Relaxed surfaces of CoDy5B6O18 (P-3)

Miller indices refer to the conventional cell with roughly a = 4.9 Å, c = 16.1 Å. A slab's termination, or an adsorbate's site, needn't be the most stable one. Unless it was free, the lattice is the bulk crystal's, which may come from another functional.

A (10-14) slab with H2O added as an adsorbate (18 B, 3 Co, 15 Dy, 2 H and 55 O atoms), relaxed in r2SCAN with the first 30 atoms held:
93
Lattice="4.8664 0 0 0 23.4036 0 0 0 23.3309" pbc="T T F"
O 4.115 11.602 6.559
O 4.123 3.542 6.714
O 0.651 7.656 6.722
O 0.673 15.868 6.759
O 0.482 22.988 6.87
O 3.712 19.224 7.039
O 3.427 6.662 7.339
O 1.375 10.753 7.28
B 4.85 10.768 7.324
O 3.444 14.818 7.253
B 4.837 14.876 7.338
O 1.33 2.582 7.444
B 4.822 6.724 7.403
Dy 2.405 8.717 7.427
Dy 2.505 12.742 7.418
B 4.801 2.653 7.467
Dy 2.439 4.611 7.547
Dy 2.346 0.555 7.592
Dy 2.423 16.843 7.565
O 1.204 18.766 7.57
B 4.802 21.991 7.588
O 3.393 21.865 7.658
B 4.704 18.65 7.793
Co 2.342 20.263 7.831
O 0.601 13.882 8.105
O 0.598 5.806 8.248
O 4.219 9.9 8.228
O 4.12 1.8 8.349
O 0.72 21.175 8.416
O 4.241 17.718 8.703
O 1.802 8.503 9.528
O 3.128 12.586 9.517
O 2.936 19.972 9.559
O 1.755 0.421 9.691
O 3.055 4.472 9.654
O 1.596 16.406 9.677
O 1.069 11.708 10.286
B 2.437 11.705 10.326
Dy 0.069 13.729 10.287
O 3.824 15.728 10.329
Dy 4.862 5.643 10.42
B 2.489 7.663 10.367
O 3.853 7.666 10.388
Dy 0.037 9.693 10.36
Co 4.863 17.33 10.419
B 2.398 18.983 10.372
Dy 4.828 1.588 10.49
O 1.003 3.609 10.471
B 2.369 3.61 10.483
B 2.463 15.677 10.47
O 1.037 18.932 10.511
B 2.431 22.954 10.517
O 3.797 22.962 10.544
Dy 4.795 20.924 10.55
O 3.105 10.833 11.143
O 1.802 6.803 11.203
O 3.264 18.255 11.163
O 3.053 2.756 11.317
O 1.923 14.694 11.285
O 1.736 22.084 11.327
O 0.615 16.945 12.138
O 4.13 13.476 12.425
O 0.73 9.495 12.508
O 0.638 1.365 12.627
O 4.292 5.5 12.622
O 4.254 20.772 12.732
Co 2.515 14.395 13.011
B 0.155 16.011 13.045
O 1.458 12.792 13.183
Dy 2.415 6.649 13.297
Dy 2.561 10.696 13.322
B 0.057 12.716 13.287
O 3.655 15.891 13.27
Dy 2.438 17.814 13.275
Dy 2.46 2.542 13.422
B 0.086 8.626 13.392
O 3.56 8.648 13.428
Dy 2.357 21.913 13.427
B 0.008 0.487 13.522
B 0.047 4.554 13.454
O 1.442 4.598 13.528
B 0.019 19.781 13.502
O 3.481 0.505 13.567
O 1.413 19.84 13.585
O 1.148 15.437 13.801
O 4.202 3.623 14.119
O 4.347 11.797 14.099
O 4.183 18.793 14.085
O 0.8 7.798 14.194
O 0.739 23.049 14.279
H 0.533 10.99 15.042
O 1.352 10.467 15.319
H 1.077 9.542 15.43

A (10-14) slab with H2O added as an adsorbate (18 B, 3 Co, 15 Dy, 2 H and 55 O atoms), relaxed in r2SCAN with the first 30 atoms held:
93
Lattice="4.8664 0 0 0 23.4036 0 0 0 23.3309" pbc="T T F"
O 4.115 11.602 6.559
O 4.123 3.542 6.714
O 0.651 7.656 6.722
O 0.673 15.868 6.759
O 0.482 22.988 6.87
O 3.712 19.224 7.039
O 3.427 6.662 7.339
O 1.375 10.753 7.28
B 4.85 10.768 7.324
O 3.444 14.818 7.253
B 4.837 14.876 7.338
O 1.33 2.582 7.444
B 4.822 6.724 7.403
Dy 2.405 8.717 7.427
Dy 2.505 12.742 7.418
B 4.801 2.653 7.467
Dy 2.439 4.611 7.547
Dy 2.346 0.555 7.592
Dy 2.423 16.843 7.565
O 1.204 18.766 7.57
B 4.802 21.991 7.588
O 3.393 21.865 7.658
B 4.704 18.65 7.793
Co 2.342 20.263 7.831
O 0.601 13.882 8.105
O 0.598 5.806 8.248
O 4.219 9.9 8.228
O 4.12 1.8 8.349
O 0.72 21.175 8.416
O 4.241 17.718 8.703
O 1.809 8.523 9.533
O 3.116 12.59 9.521
O 2.937 19.97 9.557
O 1.749 0.416 9.691
O 3.043 4.474 9.652
O 1.588 16.407 9.677
O 1.059 11.706 10.308
B 2.425 11.717 10.333
Dy 0.063 13.743 10.291
O 3.816 15.73 10.331
Dy 4.86 5.627 10.424
B 2.482 7.664 10.368
O 3.848 7.659 10.393
Dy 0.026 9.677 10.363
Co 4.855 17.336 10.421
B 2.393 18.985 10.366
Dy 4.825 1.566 10.495
O 1 3.596 10.481
B 2.367 3.605 10.481
B 2.455 15.684 10.47
O 1.033 18.933 10.506
Dy 4.807 20.945 10.545
B 2.422 22.946 10.525
O 3.791 22.964 10.534
O 1.788 6.809 11.196
O 3.105 10.852 11.16
O 3.254 18.245 11.156
O 3.056 2.754 11.31
O 1.91 14.708 11.293
O 1.737 22.081 11.336
O 0.591 16.971 12.155
O 4.125 13.497 12.427
O 0.741 9.471 12.505
O 0.659 1.311 12.644
O 4.247 5.455 12.602
O 4.2 20.728 12.678
Co 2.506 14.413 13.016
B 0.143 16.026 13.058
O 1.455 12.812 13.184
Dy 2.42 6.678 13.294
Dy 2.508 10.729 13.256
B 0.045 12.687 13.26
O 3.645 15.907 13.289
Dy 2.433 17.833 13.257
Dy 2.436 2.573 13.407
B 0.038 4.542 13.438
B 0.054 8.622 13.387
O 3.525 8.701 13.405
O 3.446 0.533 13.539
B 4.832 0.481 13.522
O 1.432 4.629 13.507
B 4.832 19.782 13.491
Dy 2.364 21.887 13.51
O 1.354 19.83 13.579
O 1.14 15.453 13.807
O 4.368 11.694 13.985
O 4.231 3.582 14.104
O 0.724 7.726 14.137
O 4.116 18.853 14.162
O 0.641 23.01 14.323
H 4.464 22.175 15.163
O 3.645 21.634 15.455
H 3.938 20.726 15.614

A (10-14) slab with H2O added as an adsorbate (18 B, 3 Co, 15 Dy, 2 H and 55 O atoms), relaxed in r2SCAN with the first 30 atoms held:
93
Lattice="4.8664 0 0 0 23.4036 0 0 0 23.3309" pbc="T T F"
O 4.115 11.602 6.559
O 4.123 3.542 6.714
O 0.651 7.656 6.722
O 0.673 15.868 6.759
O 0.482 22.988 6.87
O 3.712 19.224 7.039
O 3.427 6.662 7.339
O 1.375 10.753 7.28
B 4.85 10.768 7.324
O 3.444 14.818 7.253
B 4.837 14.876 7.338
O 1.33 2.582 7.444
B 4.822 6.724 7.403
Dy 2.405 8.717 7.427
Dy 2.505 12.742 7.418
B 4.801 2.653 7.467
Dy 2.439 4.611 7.547
Dy 2.346 0.555 7.592
Dy 2.423 16.843 7.565
O 1.204 18.766 7.57
B 4.802 21.991 7.588
O 3.393 21.865 7.658
B 4.704 18.65 7.793
Co 2.342 20.263 7.831
O 0.601 13.882 8.105
O 0.598 5.806 8.248
O 4.219 9.9 8.228
O 4.12 1.8 8.349
O 0.72 21.175 8.416
O 4.241 17.718 8.703
O 1.802 8.507 9.536
O 3.12 12.582 9.523
O 2.935 19.973 9.558
O 1.751 0.414 9.687
O 3.062 4.466 9.65
O 1.595 16.415 9.676
O 1.061 11.71 10.293
B 2.431 11.702 10.345
Dy 0.064 13.724 10.272
O 3.82 15.729 10.33
Dy 0.002 5.644 10.417
B 2.485 7.665 10.378
O 3.852 7.669 10.408
Dy 0.021 9.698 10.37
Co 4.859 17.333 10.42
B 2.395 18.987 10.37
Dy 4.834 1.591 10.488
O 1.007 3.606 10.459
B 2.373 3.605 10.476
B 2.459 15.684 10.467
O 1.034 18.935 10.514
Dy 4.794 20.932 10.549
B 2.43 22.953 10.516
O 3.796 22.964 10.545
O 1.802 6.801 11.21
O 3.094 10.839 11.169
O 3.261 18.257 11.161
O 3.049 2.741 11.308
O 1.909 14.705 11.281
O 1.737 22.083 11.328
O 0.604 16.952 12.144
O 4.11 13.491 12.419
O 0.702 9.496 12.529
O 0.638 1.357 12.629
O 4.269 5.417 12.581
O 4.245 20.768 12.727
Co 2.496 14.409 13.004
B 0.136 16.017 13.044
O 1.445 12.805 13.154
Dy 2.451 6.618 13.301
B 0.062 12.773 13.264
O 3.634 15.903 13.268
Dy 2.432 17.838 13.268
Dy 2.464 2.542 13.416
B 0.043 4.518 13.444
B 0.067 8.594 13.396
Dy 2.491 10.638 13.379
Dy 2.357 21.922 13.429
B 0.005 0.483 13.524
O 1.437 4.582 13.514
O 3.539 8.651 13.463
B 0.012 19.786 13.504
O 3.478 0.503 13.568
O 1.406 19.849 13.589
O 1.118 15.421 13.796
O 4.209 3.602 14.143
O 0.757 7.676 14.099
O 4.336 11.876 14.134
O 4.179 18.799 14.092
O 0.731 23.04 14.282
H 0.25 11.34 14.76
O 1.28 10.713 15.216
H 1.056 10.018 15.836

A (10-14) slab with H2O added as an adsorbate (18 B, 3 Co, 15 Dy, 2 H and 55 O atoms), relaxed in r2SCAN with the first 30 atoms held:
93
Lattice="4.8664 0 0 0 23.4036 0 0 0 23.3309" pbc="T T F"
O 4.115 11.602 6.559
O 4.123 3.542 6.714
O 0.651 7.656 6.722
O 0.673 15.868 6.759
O 0.482 22.988 6.87
O 3.712 19.224 7.039
O 3.427 6.662 7.339
O 1.375 10.753 7.28
B 4.85 10.768 7.324
O 3.444 14.818 7.253
B 4.837 14.876 7.338
O 1.33 2.582 7.444
B 4.822 6.724 7.403
Dy 2.405 8.717 7.427
Dy 2.505 12.742 7.418
B 4.801 2.653 7.467
Dy 2.439 4.611 7.547
Dy 2.346 0.555 7.592
Dy 2.423 16.843 7.565
O 1.204 18.766 7.57
B 4.802 21.991 7.588
O 3.393 21.865 7.658
B 4.704 18.65 7.793
Co 2.342 20.263 7.831
O 0.601 13.882 8.105
O 0.598 5.806 8.248
O 4.219 9.9 8.228
O 4.12 1.8 8.349
O 0.72 21.175 8.416
O 4.241 17.718 8.703
O 1.815 8.52 9.535
O 3.118 12.585 9.519
O 2.934 19.971 9.559
O 1.748 0.41 9.683
O 3.053 4.475 9.651
O 1.595 16.41 9.675
O 1.062 11.702 10.31
B 2.428 11.712 10.331
Dy 0.065 13.738 10.29
O 3.821 15.732 10.329
O 1.006 3.595 10.447
Dy 0.004 5.617 10.418
B 2.486 7.66 10.374
O 3.852 7.653 10.4
Dy 0.032 9.668 10.363
Co 4.861 17.333 10.42
B 2.395 18.985 10.372
Dy 4.825 1.59 10.494
B 2.375 3.595 10.475
B 2.46 15.682 10.468
O 1.035 18.934 10.512
Dy 4.79 20.928 10.547
B 2.426 22.951 10.511
O 3.791 22.957 10.546
O 1.787 6.811 11.204
O 3.108 10.846 11.157
O 3.261 18.258 11.164
O 3.05 2.737 11.299
O 1.919 14.698 11.282
O 1.731 22.08 11.324
O 0.617 16.95 12.135
O 4.131 13.495 12.424
O 0.733 9.463 12.518
O 0.649 1.348 12.63
O 4.216 5.414 12.581
O 4.255 20.783 12.739
Co 2.513 14.412 13.01
B 0.154 16.023 13.048
Dy 2.507 10.728 13.25
O 1.457 12.814 13.186
Dy 2.427 6.661 13.298
B 0.049 12.687 13.258
O 3.656 15.904 13.272
Dy 2.433 17.823 13.276
B 0.032 4.562 13.445
B 0.037 8.601 13.379
O 3.509 8.699 13.408
Dy 2.353 21.921 13.416
B 0.016 0.478 13.521
Dy 2.465 2.547 13.479
O 1.419 4.613 13.464
B 0.019 19.789 13.506
O 3.493 0.499 13.579
O 1.413 19.849 13.59
O 1.149 15.455 13.806
O 4.369 11.694 13.982
O 0.688 7.669 14.104
O 4.185 18.797 14.084
O 4.217 3.673 14.223
O 0.74 23.052 14.313
H 0.389 2.852 15.144
O 1.211 2.34 15.45
H 0.944 1.422 15.603

A (10-14) slab with NH3 added as an adsorbate (18 B, 3 Co, 15 Dy, 3 H, 1 N and 54 O atoms), relaxed in r2SCAN with the first 30 atoms held:
94
Lattice="4.8664 0 0 0 23.4036 0 0 0 23.3309" pbc="T T F"
O 4.115 11.602 6.559
O 4.123 3.542 6.714
O 0.651 7.656 6.722
O 0.673 15.868 6.759
O 0.482 22.988 6.87
O 3.712 19.224 7.039
O 3.427 6.662 7.339
O 1.375 10.753 7.28
B 4.85 10.768 7.324
O 3.444 14.818 7.253
B 4.837 14.876 7.338
O 1.33 2.582 7.444
B 4.822 6.724 7.403
Dy 2.405 8.717 7.427
Dy 2.505 12.742 7.418
B 4.801 2.653 7.467
Dy 2.439 4.611 7.547
Dy 2.346 0.555 7.592
Dy 2.423 16.843 7.565
O 1.204 18.766 7.57
B 4.802 21.991 7.588
O 3.393 21.865 7.658
B 4.704 18.65 7.793
Co 2.342 20.263 7.831
O 0.601 13.882 8.105
O 0.598 5.806 8.248
O 4.219 9.9 8.228
O 4.12 1.8 8.349
O 0.72 21.175 8.416
O 4.241 17.718 8.703
O 1.804 8.499 9.528
O 3.12 12.587 9.516
O 2.933 19.972 9.561
O 1.754 0.418 9.691
O 3.055 4.464 9.652
O 1.595 16.412 9.674
O 1.065 11.702 10.288
B 2.434 11.698 10.32
Dy 0.065 13.724 10.286
O 3.82 15.726 10.326
Dy 4.864 5.638 10.415
B 2.489 7.658 10.369
O 3.853 7.659 10.393
Dy 0.042 9.683 10.368
Co 4.858 17.329 10.419
B 2.394 18.982 10.372
Dy 4.831 1.583 10.49
O 1.003 3.599 10.46
B 2.368 3.601 10.476
B 2.459 15.681 10.466
O 1.033 18.933 10.511
B 2.428 22.953 10.521
Dy 4.793 20.923 10.55
O 3.794 22.96 10.55
O 3.104 10.819 11.127
O 1.798 6.799 11.201
O 3.258 18.251 11.162
O 3.048 2.743 11.31
O 1.909 14.702 11.282
O 1.729 22.089 11.334
O 0.605 16.946 12.139
O 4.111 13.49 12.408
O 0.708 9.498 12.545
O 0.61 1.38 12.649
O 4.268 5.458 12.592
O 4.241 20.761 12.725
Co 2.499 14.399 13.004
B 0.147 16.013 13.048
O 1.429 12.8 13.183
Dy 2.416 6.628 13.295
Dy 2.554 10.705 13.31
B 0.025 12.726 13.284
O 3.648 15.889 13.273
Dy 2.43 17.806 13.272
Dy 2.466 2.54 13.413
B 0.057 8.599 13.397
O 3.53 8.637 13.433
Dy 2.35 21.9 13.433
B 4.856 0.483 13.531
B 0.024 4.543 13.456
O 1.418 4.576 13.518
B 0.003 19.775 13.504
O 3.462 0.495 13.585
O 1.396 19.83 13.588
O 1.143 15.45 13.81
O 4.295 11.826 14.093
O 4.161 18.798 14.099
O 4.167 3.649 14.159
O 0.755 7.721 14.155
O 0.723 23.031 14.271
H 0.618 10.94 15.307
N 1.485 10.425 15.517
H 1.252 9.444 15.659
H 1.888 10.795 16.367

A (10-14) slab with NH3 added as an adsorbate (18 B, 3 Co, 15 Dy, 3 H, 1 N and 54 O atoms), relaxed in r2SCAN with the first 30 atoms held:
94
Lattice="4.8664 0 0 0 23.4036 0 0 0 23.3309" pbc="T T F"
O 4.115 11.602 6.559
O 4.123 3.542 6.714
O 0.651 7.656 6.722
O 0.673 15.868 6.759
O 0.482 22.988 6.87
O 3.712 19.224 7.039
O 3.427 6.662 7.339
O 1.375 10.753 7.28
B 4.85 10.768 7.324
O 3.444 14.818 7.253
B 4.837 14.876 7.338
O 1.33 2.582 7.444
B 4.822 6.724 7.403
Dy 2.405 8.717 7.427
Dy 2.505 12.742 7.418
B 4.801 2.653 7.467
Dy 2.439 4.611 7.547
Dy 2.346 0.555 7.592
Dy 2.423 16.843 7.565
O 1.204 18.766 7.57
B 4.802 21.991 7.588
O 3.393 21.865 7.658
B 4.704 18.65 7.793
Co 2.342 20.263 7.831
O 0.601 13.882 8.105
O 0.598 5.806 8.248
O 4.219 9.9 8.228
O 4.12 1.8 8.349
O 0.72 21.175 8.416
O 4.241 17.718 8.703
O 1.812 8.521 9.532
O 3.116 12.584 9.52
O 3.051 4.477 9.649
O 2.932 19.971 9.56
O 1.75 0.413 9.685
O 1.592 16.406 9.676
O 1.06 11.7 10.308
B 2.426 11.71 10.33
Dy 0.064 13.734 10.29
O 3.818 15.728 10.328
O 1.006 3.595 10.448
Dy 0.001 5.618 10.417
B 2.485 7.661 10.37
O 3.85 7.655 10.39
Dy 0.031 9.665 10.362
Co 4.859 17.33 10.419
B 2.393 18.982 10.371
Dy 4.83 1.591 10.505
B 2.375 3.596 10.471
B 2.458 15.679 10.469
O 1.032 18.932 10.511
Dy 4.791 20.928 10.544
B 2.425 22.954 10.514
O 3.79 22.959 10.554
O 1.786 6.813 11.2
O 3.107 10.843 11.154
O 3.258 18.25 11.161
O 3.052 2.738 11.294
O 1.916 14.697 11.286
O 1.725 22.086 11.325
O 0.61 16.947 12.138
O 4.127 13.489 12.424
O 0.728 9.467 12.521
O 4.225 5.448 12.576
O 0.621 1.378 12.672
O 4.242 20.758 12.724
Co 2.51 14.406 13.012
B 0.152 16.018 13.051
Dy 2.512 10.72 13.247
O 1.454 12.806 13.188
Dy 2.415 6.655 13.294
B 0.044 12.683 13.262
O 3.654 15.897 13.28
Dy 2.435 17.818 13.272
B 0.042 8.606 13.391
O 3.512 8.688 13.414
Dy 2.355 21.911 13.412
B 4.862 0.474 13.536
Dy 2.473 2.565 13.481
B 0.011 4.583 13.462
O 1.401 4.616 13.487
B 0.011 19.777 13.503
O 3.471 0.493 13.593
O 1.405 19.839 13.587
O 1.149 15.453 13.808
O 4.362 11.698 13.993
O 0.705 7.696 14.132
O 4.177 18.794 14.098
O 4.162 3.732 14.239
O 0.715 23.012 14.29
H 0.508 2.805 15.473
N 1.364 2.272 15.674
H 1.113 1.296 15.808
H 1.773 2.625 16.529

A (10-14) slab with NH3 added as an adsorbate (18 B, 3 Co, 15 Dy, 3 H, 1 N and 54 O atoms), relaxed in r2SCAN with the first 30 atoms held:
94
Lattice="4.8664 0 0 0 23.4036 0 0 0 23.3309" pbc="T T F"
O 4.115 11.602 6.559
O 4.123 3.542 6.714
O 0.651 7.656 6.722
O 0.673 15.868 6.759
O 0.482 22.988 6.87
O 3.712 19.224 7.039
O 3.427 6.662 7.339
O 1.375 10.753 7.28
B 4.85 10.768 7.324
O 3.444 14.818 7.253
B 4.837 14.876 7.338
O 1.33 2.582 7.444
B 4.822 6.724 7.403
Dy 2.405 8.717 7.427
Dy 2.505 12.742 7.418
B 4.801 2.653 7.467
Dy 2.439 4.611 7.547
Dy 2.346 0.555 7.592
Dy 2.423 16.843 7.565
O 1.204 18.766 7.57
B 4.802 21.991 7.588
O 3.393 21.865 7.658
B 4.704 18.65 7.793
Co 2.342 20.263 7.831
O 0.601 13.882 8.105
O 0.598 5.806 8.248
O 4.219 9.9 8.228
O 4.12 1.8 8.349
O 0.72 21.175 8.416
O 4.241 17.718 8.703
O 1.814 8.496 9.53
O 3.138 12.57 9.51
O 2.937 19.987 9.552
O 1.759 0.422 9.69
O 3.056 4.468 9.652
O 1.598 16.413 9.681
Dy 0.054 9.682 10.34
O 1.071 11.708 10.303
B 2.435 11.708 10.312
Dy 0.071 13.76 10.315
O 3.815 15.729 10.325
Dy 0.001 5.632 10.42
B 2.499 7.652 10.371
O 3.863 7.662 10.393
Co 0.005 17.323 10.415
B 2.408 18.993 10.36
Dy 4.828 1.578 10.488
O 1.006 3.598 10.463
B 2.372 3.602 10.477
B 2.447 15.653 10.481
O 1.051 18.93 10.514
B 2.429 22.951 10.515
O 3.794 22.953 10.549
Dy 4.795 20.913 10.552
O 3.107 10.811 11.122
O 1.81 6.793 11.203
O 3.287 18.284 11.152
O 3.054 2.747 11.311
O 1.926 14.67 11.289
O 1.725 22.088 11.326
O 0.628 16.95 12.143
O 0.691 9.498 12.521
O 4.129 13.442 12.465
O 0.629 1.368 12.633
O 4.27 5.454 12.597
O 4.234 20.776 12.736
B 0.129 16.025 13.04
Co 2.523 14.366 13.128
Dy 2.537 10.67 13.202
O 1.439 12.709 13.234
O 3.615 15.944 13.186
Dy 2.44 17.868 13.217
Dy 2.415 6.621 13.305
B 0.041 12.629 13.296
Dy 2.458 2.541 13.415
B 0.048 8.604 13.393
O 3.519 8.636 13.425
Dy 2.348 21.929 13.424
B 0.001 0.493 13.532
B 0.028 4.535 13.453
O 1.422 4.578 13.522
B 0.005 19.799 13.52
O 3.475 0.509 13.577
O 1.398 19.866 13.597
O 1.05 15.42 13.854
O 4.182 3.627 14.148
O 0.756 7.728 14.131
O 4.307 11.701 14.089
O 4.174 18.814 14.116
O 0.732 23.057 14.292
N 3.033 14.077 14.953
H 3.351 13.113 15.076
H 3.802 14.709 15.159
H 2.229 14.297 15.53

A (10-14) slab (18 B, 3 Co, 15 Dy and 54 O atoms), relaxed in r2SCAN with the first 30 atoms held:
90
Lattice="4.8664 0 0 0 23.4036 0 0 0 23.3309" pbc="T T F"
O 4.115 11.602 6.559
O 4.123 3.542 6.714
O 0.651 7.656 6.722
O 0.673 15.868 6.759
O 0.482 22.988 6.87
O 3.712 19.224 7.039
O 3.427 6.662 7.339
O 1.375 10.753 7.28
B 4.85 10.768 7.324
O 3.444 14.818 7.253
B 4.837 14.876 7.338
O 1.33 2.582 7.444
B 4.822 6.724 7.403
Dy 2.405 8.717 7.427
Dy 2.505 12.742 7.418
B 4.801 2.653 7.467
Dy 2.439 4.611 7.547
Dy 2.346 0.555 7.592
Dy 2.423 16.843 7.565
O 1.204 18.766 7.57
B 4.802 21.991 7.588
O 3.393 21.865 7.658
B 4.704 18.65 7.793
Co 2.342 20.263 7.831
O 0.601 13.882 8.105
O 0.598 5.806 8.248
O 4.219 9.9 8.228
O 4.12 1.8 8.349
O 0.72 21.175 8.416
O 4.241 17.718 8.703
O 1.809 8.515 9.533
O 3.124 12.581 9.519
O 2.936 19.972 9.559
O 1.754 0.418 9.688
O 3.055 4.466 9.65
O 1.596 16.406 9.675
O 1.065 11.704 10.305
B 2.43 11.711 10.332
Dy 0.066 13.738 10.291
O 3.823 15.731 10.329
Dy 4.863 5.63 10.423
B 2.488 7.659 10.368
O 3.853 7.66 10.387
Dy 0.034 9.676 10.36
Co 4.863 17.331 10.419
B 2.398 18.984 10.371
Dy 4.828 1.582 10.491
O 1.005 3.599 10.463
B 2.37 3.602 10.477
B 2.462 15.679 10.468
O 1.038 18.931 10.51
B 2.429 22.951 10.515
O 3.794 22.957 10.544
Dy 4.794 20.923 10.551
O 1.8 6.798 11.196
O 3.106 10.843 11.159
O 3.264 18.255 11.163
O 3.052 2.746 11.311
O 1.923 14.693 11.282
O 1.733 22.083 11.327
O 0.619 16.946 12.135
O 4.139 13.491 12.425
O 0.741 9.46 12.504
O 0.638 1.359 12.628
O 4.259 5.459 12.596
O 4.248 20.769 12.731
Co 2.518 14.404 13.01
B 0.157 16.016 13.046
O 1.466 12.803 13.187
Dy 2.419 6.656 13.299
Dy 2.513 10.711 13.256
B 0.057 12.678 13.256
O 3.658 15.9 13.271
Dy 2.436 17.82 13.275
Dy 2.453 2.552 13.417
B 0.035 4.543 13.444
B 0.057 8.609 13.386
O 3.528 8.683 13.407
Dy 2.355 21.92 13.427
B 0.001 0.487 13.523
O 1.429 4.604 13.507
B 0.018 19.782 13.502
O 3.474 0.512 13.567
O 1.411 19.845 13.584
O 1.151 15.444 13.802
O 4.376 11.682 13.976
O 4.205 3.612 14.127
O 0.732 7.719 14.139
O 4.186 18.791 14.087
O 0.726 23.04 14.278
